Relaxed structures: Fm-3m Pt(111) on P63/mmc YSF(0001)

9 cells of Pt(111) on 4 of YSF(0001), with [01-1] along [2-1-10]; the film is strained by −3.5% and −3.5% in the plane and +4.9% along its normal. The learned potential PET-MAD placed the film on the substrate, for up to three pairs of terminations. DFT then relaxed up to 6 Å on each side of the interface, with the rest of the substrate held and the rest of the film rigid, and the same atoms of each slab alone.

The interface (F24Pt54S24Y24), relaxed in r2SCAN+rVV10:
126
Lattice="-4.0266 6.9743 0 -4.0266 -6.9743 0 0 0 53.76" pbc="T T F"
F -6.25 -1.019 7.078
F -4.237 2.468 7.078
F -2.257 -3.344 7.15
F -0.243 0.143 7.15
Y -6.278 1.291 7.453
Y -4.265 4.778 7.453
S -4 -2.343 10.021
S -1.987 1.145 10.021
S -6.051 1.169 9.963
S -4.038 4.656 9.963
Y -5.984 -3.523 11.395
Y -3.971 -0.036 11.395
Y -2.066 -3.457 11.479
Y -0.053 0.03 11.479
S -4.027 -4.65 12.881
S -6.04 -1.162 12.881
S -2.013 -1.162 12.881
S -4.027 2.325 12.881
Y -4.027 -4.65 15.616
F -2.013 -3.487 15.616
F -4.027 -2.325 15.616
Y -6.04 -1.162 15.616
Y -2.013 -1.162 15.616
F -4.027 0 15.616
F 0 0 15.616
F -6.04 1.162 15.616
F -2.013 1.162 15.616
Y -4.027 2.325 15.616
F -2.013 3.487 15.616
F -4.027 4.65 15.616
S -4.027 -4.65 18.35
S -6.04 -1.162 18.35
S -2.013 -1.162 18.35
S -4.027 2.325 18.35
Y -2.013 -3.487 19.793
Y -4.027 0 19.793
Y 0 0 19.793
Y -2.013 3.487 19.793
S -4.027 -2.325 21.235
S -6.04 1.162 21.235
S -2.013 1.162 21.235
S -4.027 4.65 21.235
F -4.027 -4.65 23.97
F -2.013 -3.487 23.97
Y -4.027 -2.325 23.97
F -6.04 -1.162 23.97
F -2.013 -1.162 23.97
F -4.027 0 23.97
F 0 0 23.97
Y -6.04 1.162 23.97
Y -2.013 1.162 23.97
F -4.027 2.325 23.97
F -2.013 3.487 23.97
Y -4.027 4.65 23.97
S -3.982 -2.319 26.655
S -1.949 1.191 26.663
S -6.157 1.277 26.747
S -4.137 4.755 26.758
Y -4.049 0.062 27.905
Y -6.068 -3.42 27.963
Y -2.069 -3.413 28.335
Y -0.046 0.072 28.349
S -5.938 -1.142 29.553
S -2.193 -1.022 29.631
S -3.978 2.338 29.618
S -4.198 -4.507 29.667
Y -4.091 -0.009 31.528
Y -6.008 -3.528 31.659
F -4.356 -2.105 32.032
F -2.426 1.306 31.957
F -5.823 0.883 32.224
F -3.346 4.912 32.209
Pt -1.866 -1.602 34.545
Pt -5.902 0.743 34.518
Pt -3.18 0.74 34.542
Pt -0.523 0.724 34.537
Pt -1.842 3.04 34.533
Pt -3.23 5.354 34.511
Pt -3.201 -3.919 34.563
Pt -4.545 -1.618 34.554
Pt -4.549 3.047 34.574
Pt -3.413 -3.83 37.149
Pt -4.754 -1.498 37.107
Pt -2.067 -1.499 37.126
Pt -6.087 0.816 37.065
Pt -3.416 0.826 37.132
Pt -0.727 0.826 37.115
Pt -3.401 5.481 37.061
Pt -4.753 3.153 37.151
Pt -2.08 3.158 37.216
Pt -4.163 -2.751 39.534
Pt -5.506 -0.428 39.502
Pt -2.819 -0.426 39.527
Pt -6.844 1.893 39.519
Pt -4.162 1.895 39.537
Pt -5.505 4.225 39.53
Pt -4.16 6.546 39.487
Pt -1.474 1.891 39.554
Pt -2.825 4.235 39.57
Pt -3.666 -4.068 41.933
Pt -5.008 -1.743 41.933
Pt -2.323 -1.743 41.933
Pt -6.35 0.582 41.933
Pt -3.666 0.582 41.933
Pt -0.981 0.582 41.933
Pt -5.008 2.907 41.933
Pt -2.323 2.907 41.933
Pt -3.666 5.231 41.933
Pt -3.662 -5.62 44.301
Pt -5.005 -3.295 44.301
Pt -2.32 -3.295 44.301
Pt -6.347 -0.97 44.301
Pt -3.662 -0.97 44.301
Pt -0.978 -0.97 44.301
Pt -5.005 1.354 44.301
Pt -2.32 1.354 44.301
Pt -3.662 3.679 44.301
Pt -5.008 -4.846 46.716
Pt -6.35 -2.521 46.716
Pt -3.666 -2.521 46.716
Pt -7.692 -0.197 46.716
Pt -5.008 -0.197 46.716
Pt -2.323 -0.197 46.716
Pt -6.35 2.128 46.716
Pt -3.666 2.128 46.716
Pt -5.008 4.453 46.716

The strained slab of Fm-3m Pt(111) alone (Pt54), relaxed in r2SCAN+rVV10:
54
Lattice="-4.0266 6.9743 0 -4.0266 -6.9743 0 0 0 25.6" pbc="T T F"
Pt -5.035 -4.229 6.815
Pt -6.377 -1.905 6.814
Pt -3.693 -1.905 6.814
Pt -7.72 0.42 6.815
Pt -5.035 0.42 6.815
Pt -2.351 0.42 6.815
Pt -6.377 2.745 6.814
Pt -3.693 2.745 6.814
Pt -5.035 5.07 6.815
Pt -4.073 -3.307 9.226
Pt -5.415 -0.982 9.226
Pt -2.731 -0.982 9.226
Pt -6.757 1.343 9.226
Pt -4.073 1.343 9.226
Pt -1.388 1.343 9.226
Pt -5.415 3.668 9.226
Pt -2.731 3.668 9.226
Pt -4.073 5.992 9.226
Pt -4.662 -4.544 11.613
Pt -6.004 -2.219 11.612
Pt -3.32 -2.219 11.613
Pt -7.347 0.106 11.613
Pt -4.662 0.106 11.613
Pt -1.978 0.106 11.613
Pt -6.004 2.43 11.613
Pt -3.32 2.43 11.613
Pt -4.662 4.755 11.613
Pt -3.855 -3.493 14.015
Pt -5.197 -1.168 14.015
Pt -2.513 -1.168 14.015
Pt -6.539 1.156 14.015
Pt -3.855 1.156 14.015
Pt -1.17 1.157 14.015
Pt -5.197 3.481 14.015
Pt -2.513 3.481 14.015
Pt -3.855 5.806 14.015
Pt -3.851 -5.045 16.383
Pt -5.194 -2.72 16.383
Pt -2.509 -2.72 16.383
Pt -6.536 -0.396 16.383
Pt -3.851 -0.396 16.383
Pt -1.167 -0.396 16.383
Pt -5.194 1.929 16.383
Pt -2.509 1.929 16.383
Pt -3.851 4.254 16.383
Pt -3.855 -6.596 18.798
Pt -5.197 -4.271 18.798
Pt -2.512 -4.271 18.798
Pt -6.539 -1.947 18.798
Pt -3.855 -1.947 18.798
Pt -1.17 -1.947 18.798
Pt -5.197 0.378 18.798
Pt -2.512 0.378 18.798
Pt -3.855 2.703 18.798
